Relaxed structures from a DFT study of interstitial H in amorphous In-Ga-Zn oxide (In:Ga:Zn = 2:1:1)

They can include metastable forms and reference structures, such as a clean host or a free molecule. Learned potentials proposed many of the starting structures, and made any amorphous part.

A periodic cell (Ga18HIn36O99Zn18, charge -1), relaxed in HSE06:
172
Lattice="12.999 0 0 0 12.999 0 0 0 12.999" pbc="T T T"
O 7.61 7.262 0.045
In 7.487 9.313 0.049
O 1.362 2.937 0.107
O 5.543 9.936 0.083
In 6.613 0.423 0.159
Zn 0.814 1.101 0.211
In 10.195 4.523 0.316
O 9.547 9.477 0.36
O 7.884 11.747 0.417
In 3.458 2.478 0.492
O 0.715 10.322 0.505
O 10.851 12.265 0.839
In 6.489 3.665 0.893
O 4.504 4.28 0.949
In 0.583 4.69 0.882
O 8.305 4.855 0.916
In 10.485 1.278 1
In 2.384 11.739 0.969
In 0.11 8.196 1.121
O 5.367 1.639 1.238
O 11.684 3.317 1.447
O 12.42 6.252 1.614
O 8.42 0.975 1.746
Ga 8.02 6.565 1.686
Zn 3.794 7.983 1.746
Zn 5.493 10.727 1.824
O 0.767 12.891 1.804
In 12.324 11.27 1.908
O 1.929 7.792 2.07
Ga 8.323 12.116 2.206
O 9.722 6.899 2.291
O 11.831 9.271 2.308
O 7.593 8.897 2.387
In 9.748 9.055 2.401
O 3.876 11.858 2.356
O 3.026 2.023 2.644
O 1.679 4.811 2.785
O 6.599 11.965 2.826
Zn 4.689 0.76 2.874
O 7.102 3.675 2.931
O 6.641 6.465 2.934
O 4.809 9.121 2.956
O 10.884 1.277 3.054
O 9.595 11.186 3.129
Zn 1.444 1.014 3.345
Ga 11.799 2.887 3.264
H 4.361 4.589 3.31
Ga 3.065 3.72 3.435
In 11.332 6.223 3.405
Ga 1.707 6.568 3.443
In 7.95 1.937 3.565
Ga 6.342 8.249 3.616
Zn 3.761 10.652 3.933
O 11 4.315 4.032
O 0.314 2.378 4.109
Ga 6.985 5.057 4.122
O 12.474 11.346 4.079
O 5.964 1.333 4.303
O 0.103 6.884 4.277
In 10.754 12.733 4.442
O 9.959 8.762 4.546
O 8.571 0.169 4.643
O 3.136 6.848 4.553
O 2.136 12.904 4.751
O 2.447 9.741 4.957
Zn 11.583 9.772 5.048
Zn 8.968 10.42 4.963
In 6.591 12.305 4.999
O 9.009 2.798 5.154
O 8.301 5.776 5.249
O 4.652 11.796 5.205
O 3.263 3.498 5.323
O 7.163 10.287 5.333
O 5.95 7.862 5.392
O 5.784 4.675 5.454
Zn 3.933 5.355 5.467
In 1.126 11.252 5.486
Zn 5.354 2.697 5.606
O 10.927 6.376 5.835
Zn 9.282 7.449 5.818
Zn 12.914 2.049 5.967
In 10.071 4.412 5.959
In 3.64 8.303 6.01
O 10.408 11.231 5.952
Ga 3.484 12.916 6.027
O 11.605 0.61 6.125
Ga 12.649 7.023 6.058
O 12.604 8.812 6.339
In 8.544 1.328 6.481
Zn 6.789 6.358 6.528
O 4.28 1.358 6.831
Ga 6.67 9.328 6.813
Zn 2.686 2.695 6.981
O 7.127 12.777 7.043
O 6.866 2.425 7.082
O 11.806 3.405 7.081
O 1.253 1.515 7.203
O 0.714 6.061 7.16
O 3.821 6.392 7.2
O 2.64 11.794 7.222
O 8.024 8.035 7.271
O 0.036 11.409 7.281
O 4.923 9.305 7.364
Ga 11.29 12.181 7.387
O 9.043 4.32 7.78
O 9.765 0.56 7.931
O 2.345 8.798 7.855
Zn 0.525 9.545 7.862
Zn 11.27 1.907 8.248
Ga 7.273 3.793 8.225
O 6.424 5.418 8.156
In 5.749 0.917 8.351
O 2.642 4.033 8.44
In 12.879 4.686 8.459
In 2.229 6.816 8.498
O 7.293 10.291 8.505
In 1.279 12.902 8.504
In 4.527 4.851 8.608
In 3.611 10.433 8.569
In 8.486 12.025 8.57
O 10.354 10.993 8.67
O 12.194 0.251 9.057
O 5.406 2.946 9.145
O 4.785 12.126 9.213
O 11.149 5.518 9.261
In 8.348 8.698 9.378
Ga 9.646 4.448 9.554
O 12.938 9.274 9.644
O 7.341 0.322 9.783
O 2.513 0.999 9.842
Ga 11.264 9.895 9.823
O 10.476 2.741 9.867
O 0.338 3.255 9.89
O 0.843 6.225 9.879
Zn 5.273 7.634 9.947
O 1.995 11.329 9.88
O 7.947 3.554 9.961
O 3.952 6.264 10.086
O 10.247 8.396 10.126
In 2.328 2.971 10.229
O 7.11 7.345 10.286
O 4.82 9.487 10.335
In 6.253 11.195 10.472
Ga 11.586 12.862 10.744
In 8.69 1.77 10.831
In 11.317 6.703 10.925
Zn 5.917 3.244 10.968
In 3.453 12.591 11.021
O 8.022 10.219 11.088
O 9.771 12.966 11.087
O 9.376 5.573 11.241
O 2.351 8.469 11.284
In 1.017 10.079 11.314
O 11.702 11.058 11.254
In 11.957 2.968 11.363
O 3.856 3.381 11.518
Ga 1.356 6.949 11.472
Ga 7.616 6.118 11.595
O 5.39 12.53 11.809
O 6.195 4.991 11.895
O 12.353 1.016 11.969
O 12.745 7.763 12.074
Ga 4.037 9.187 12.06
O 7.087 2.239 12.241
O 11.902 4.9 12.184
In 4.091 5.529 12.306
O 3.052 10.789 12.269
In 9.702 11.246 12.336
O 9.988 2.575 12.48
O 1.984 5.709 12.622
O 2.696 0.524 12.82
O 4.326 7.545 12.97

A periodic cell (Ga18HIn36O99Zn18, charge -1), relaxed in r2SCAN:
172
Lattice="12.999 0 0 0 12.999 0 0 0 12.999" pbc="T T T"
In 7.454 9.334 0.017
O 5.514 9.993 0.052
In 6.578 0.436 0.255
Zn 0.863 1.283 0.314
O 9.53 9.418 0.321
In 10.216 4.65 0.365
O 0.718 10.312 0.445
O 7.831 11.678 0.381
In 3.567 2.498 0.587
In 0.519 4.741 0.745
In 10.552 1.217 0.878
In 6.551 3.735 0.914
O 8.292 4.94 0.887
In 2.369 11.76 0.926
O 10.708 12.165 0.904
In 0.094 8.2 1.034
O 4.561 4.332 1.071
O 5.283 1.552 1.439
O 11.812 3.374 1.413
O 12.303 6.287 1.522
O 8.412 0.911 1.678
Ga 7.944 6.653 1.669
Zn 3.77 8.011 1.75
Zn 5.445 10.71 1.816
In 12.308 11.209 1.824
O 0.709 12.873 1.759
O 1.898 7.896 2.053
Ga 8.319 12.053 2.148
O 2.206 2.275 2.172
O 9.683 6.853 2.265
O 11.814 9.213 2.259
O 7.575 8.748 2.357
In 9.74 9.02 2.378
O 3.816 11.775 2.388
O 1.481 4.983 2.707
O 6.565 11.965 2.813
O 7.201 3.633 2.925
O 6.558 6.399 2.92
Zn 4.881 0.506 3.049
O 10.844 1.318 2.984
O 4.814 9.114 2.96
O 9.48 11.079 3.149
Ga 11.77 2.897 3.21
Zn 1.47 0.673 3.402
In 11.331 6.283 3.399
Ga 1.681 6.705 3.438
In 8.113 1.902 3.525
Ga 1.876 3.447 3.572
Ga 6.299 8.179 3.615
O 11.088 4.338 4.043
Zn 3.754 10.577 3.979
O 12.363 11.287 3.963
O 0.354 2.39 4.086
Ga 6.98 5.011 4.105
O 3.297 0.986 4.347
O 0.088 6.992 4.298
In 10.758 12.665 4.349
O 6.203 1.284 4.382
O 3.223 6.802 4.398
O 10.014 8.689 4.526
O 8.677 0.142 4.647
H 3.335 1.943 4.605
Zn 11.648 9.756 5.028
Zn 9.008 10.319 5.019
O 2.869 3.537 5.118
O 2.493 9.689 5.065
In 6.717 12.255 5.053
O 9.08 2.803 5.154
O 4.72 11.792 5.191
O 5.642 4.523 5.286
Zn 3.824 5.234 5.335
O 8.242 5.756 5.264
In 1.22 11.514 5.269
O 5.896 7.831 5.398
O 7.176 10.21 5.352
Zn 5.691 2.628 5.678
O 10.924 6.35 5.839
Zn 9.298 7.427 5.823
O 10.431 11.201 5.943
Ga 3.655 0.038 6.019
O 11.601 0.607 6.014
Zn 12.888 2.03 6.011
In 10.11 4.399 5.991
In 3.708 8.209 6.001
Ga 12.623 7.052 6.097
O 12.478 8.81 6.446
In 8.701 1.305 6.49
Zn 6.793 6.402 6.52
O 4.406 1.526 6.845
O 1.454 1.351 6.867
Ga 6.735 9.331 6.9
Zn 2.721 2.745 7.03
O 11.84 3.371 7.079
O 0.745 6.086 7.138
O 3.747 6.279 7.077
O 7.231 12.785 7.081
O 7.037 2.418 7.165
O 0.121 11.492 7.182
O 2.791 11.899 7.166
O 8.066 8.007 7.265
Ga 11.337 12.19 7.321
O 5.058 9.008 7.639
Zn 0.625 9.648 7.737
O 9.071 4.378 7.82
O 2.412 8.832 7.825
O 9.904 0.573 7.976
O 6.385 5.403 8.063
Ga 7.312 3.835 8.288
In 5.833 0.963 8.397
Zn 11.378 1.965 8.417
In 12.918 4.71 8.447
In 1.344 12.94 8.439
O 2.592 3.99 8.505
In 2.256 6.86 8.502
O 7.366 10.325 8.484
In 3.669 10.468 8.546
In 4.491 4.845 8.603
O 10.436 11.025 8.649
In 8.579 12.066 8.66
O 12.3 0.288 9.116
O 5.455 2.991 9.165
O 11.177 5.559 9.222
O 4.842 12.184 9.186
In 8.389 8.712 9.391
Zn 5.263 7.821 9.524
O 0.034 9.306 9.543
Ga 9.673 4.502 9.597
O 0.211 3.094 9.704
O 7.388 0.369 9.843
O 2.532 1.095 9.792
Ga 11.358 9.911 9.757
O 2.049 11.375 9.809
O 0.906 6.141 9.894
O 10.467 2.783 9.95
O 7.951 3.623 10.033
O 3.973 6.393 9.956
O 10.299 8.455 10.12
O 7.042 7.391 10.188
O 4.84 9.589 10.33
In 2.171 3.013 10.424
In 6.262 11.265 10.515
Ga 11.632 12.872 10.78
In 8.698 1.831 10.914
In 11.32 6.749 10.896
Zn 5.877 3.256 11.003
In 3.446 12.671 10.993
O 8.046 10.248 11.053
O 9.793 12.975 11.088
O 9.347 5.681 11.192
O 2.399 8.493 11.201
O 11.753 11.05 11.242
In 1.049 10.112 11.254
In 12.032 2.985 11.427
Ga 1.408 6.98 11.436
Ga 7.558 6.18 11.51
O 3.842 3.424 11.61
O 5.373 12.632 11.819
O 6.167 5.023 11.871
O 12.796 7.821 11.981
Ga 4.051 9.203 12.013
O 11.862 4.988 12.128
O 12.228 0.976 12.167
O 3.047 10.836 12.212
O 7.013 2.274 12.321
In 9.699 11.196 12.283
In 4.137 5.576 12.357
O 9.955 2.67 12.547
O 1.036 3.062 12.482
O 2.022 5.785 12.656
O 2.683 0.613 12.816
O 7.511 7.284 12.99
O 4.322 7.589 12.989

A periodic cell (Ga18HIn36O99Zn18, charge -1), relaxed in HSE06:
172
Lattice="12.999 0 0 0 12.999 0 0 0 12.999" pbc="T T T"
In 7.446 9.336 0.019
O 5.515 9.976 0.065
In 6.565 0.441 0.246
Zn 0.871 1.28 0.305
In 10.194 4.578 0.34
O 9.496 9.452 0.346
O 0.718 10.317 0.414
O 7.817 11.713 0.389
In 3.585 2.477 0.601
In 0.51 4.746 0.728
In 10.535 1.199 0.894
In 6.578 3.752 0.914
O 8.309 4.958 0.889
In 2.369 11.763 0.911
O 10.724 12.166 0.896
In 0.093 8.207 1.008
O 4.59 4.304 1.066
O 5.268 1.504 1.444
O 11.778 3.395 1.423
O 12.331 6.298 1.508
O 8.415 0.912 1.711
Ga 7.968 6.675 1.671
Zn 3.748 8.006 1.749
O 0.722 12.854 1.746
Zn 5.434 10.697 1.829
In 12.315 11.211 1.812
O 1.876 7.888 2.044
O 2.211 2.268 2.161
O 11.804 9.226 2.198
Ga 8.292 12.062 2.162
O 9.691 6.882 2.3
O 7.576 8.73 2.365
In 9.742 9.037 2.392
O 3.793 11.746 2.376
O 1.474 4.969 2.688
O 6.553 11.954 2.833
O 7.235 3.632 2.913
O 6.572 6.384 2.906
O 10.871 1.302 2.98
O 4.808 9.096 2.954
Zn 4.881 0.479 3.071
O 9.463 11.088 3.143
Ga 11.763 2.894 3.21
Zn 1.47 0.65 3.41
In 11.345 6.243 3.352
Ga 1.659 6.692 3.422
In 8.109 1.899 3.542
Ga 1.87 3.436 3.556
Ga 6.284 8.151 3.599
O 12.335 11.277 3.946
Zn 3.752 10.58 3.987
O 0.35 2.395 4.077
O 11.088 4.334 4.052
Ga 6.985 5.004 4.097
O 0.063 6.957 4.286
O 3.303 1.012 4.352
O 6.221 1.285 4.389
O 3.192 6.802 4.39
In 10.762 12.663 4.354
O 10.002 8.714 4.538
H 3.334 1.967 4.601
O 8.682 0.142 4.66
Zn 9.001 10.339 5.012
O 2.858 3.541 5.1
O 2.519 9.695 5.098
Zn 11.635 9.764 5.057
In 6.714 12.267 5.07
O 9.094 2.794 5.159
O 5.637 4.507 5.25
O 4.715 11.836 5.161
Zn 3.825 5.236 5.306
O 8.234 5.751 5.264
In 1.212 11.527 5.264
O 5.888 7.831 5.38
O 7.179 10.245 5.393
Zn 5.695 2.624 5.685
Zn 9.302 7.422 5.813
O 10.915 6.337 5.875
O 10.432 11.209 5.95
Ga 3.642 0.052 6.016
O 11.615 0.596 6.01
Zn 12.893 2.028 6.011
In 10.111 4.395 5.997
In 3.715 8.204 5.993
Ga 12.614 7.033 6.085
O 12.508 8.793 6.432
In 8.697 1.305 6.489
Zn 6.803 6.422 6.52
O 1.452 1.362 6.894
O 4.416 1.523 6.85
Ga 6.746 9.355 6.922
Zn 2.728 2.748 7.019
O 11.841 3.37 7.091
O 0.733 6.069 7.132
O 3.757 6.28 7.054
O 7.234 12.792 7.087
O 7.045 2.413 7.169
O 0.13 11.488 7.185
O 2.806 11.917 7.184
O 8.061 8.023 7.268
Ga 11.348 12.189 7.317
O 5.062 9.033 7.628
Zn 0.63 9.634 7.743
O 9.083 4.356 7.828
O 2.425 8.822 7.845
O 9.904 0.579 7.961
O 6.396 5.383 8.04
Ga 7.322 3.824 8.294
In 5.843 0.964 8.398
Zn 11.367 1.961 8.42
In 1.348 12.94 8.443
O 2.65 3.976 8.506
In 12.893 4.728 8.454
In 2.269 6.839 8.464
O 7.387 10.335 8.505
In 3.671 10.477 8.535
In 4.515 4.855 8.6
O 10.437 11.044 8.655
In 8.587 12.08 8.653
O 12.306 0.293 9.132
O 5.475 2.993 9.172
O 11.173 5.564 9.248
O 4.856 12.184 9.183
In 8.388 8.719 9.4
Zn 5.256 7.836 9.521
Ga 9.678 4.492 9.603
O 0.029 9.357 9.561
O 0.242 3.139 9.714
O 7.4 0.374 9.832
O 2.517 1.085 9.816
Ga 11.346 9.93 9.776
O 2.069 11.38 9.811
O 0.934 6.15 9.861
O 3.976 6.404 9.917
O 10.485 2.785 9.972
O 7.967 3.603 10.035
O 10.293 8.462 10.112
O 7.042 7.403 10.181
O 4.836 9.597 10.333
In 2.195 3.014 10.407
In 6.262 11.263 10.505
Ga 11.616 12.877 10.788
In 8.698 1.826 10.917
In 11.276 6.745 10.919
Zn 5.871 3.263 11.014
In 3.456 12.669 10.991
O 8.028 10.253 11.072
O 9.781 12.983 11.1
O 9.325 5.685 11.177
O 2.388 8.495 11.241
In 1.078 10.122 11.244
O 11.706 11.062 11.255
In 12.062 2.978 11.417
Ga 1.406 6.972 11.412
Ga 7.545 6.198 11.508
O 3.831 3.418 11.628
O 5.384 12.631 11.799
O 6.158 5.038 11.869
O 12.781 7.772 11.972
Ga 4.054 9.201 12.016
O 11.823 4.964 12.129
O 12.225 0.984 12.162
O 3.06 10.842 12.212
O 7.005 2.282 12.34
In 9.68 11.214 12.299
In 4.132 5.562 12.389
O 1.016 3.069 12.49
O 9.928 2.625 12.56
O 2.02 5.772 12.629
O 2.691 0.61 12.81
O 7.529 7.294 12.989
O 4.312 7.578 12.989
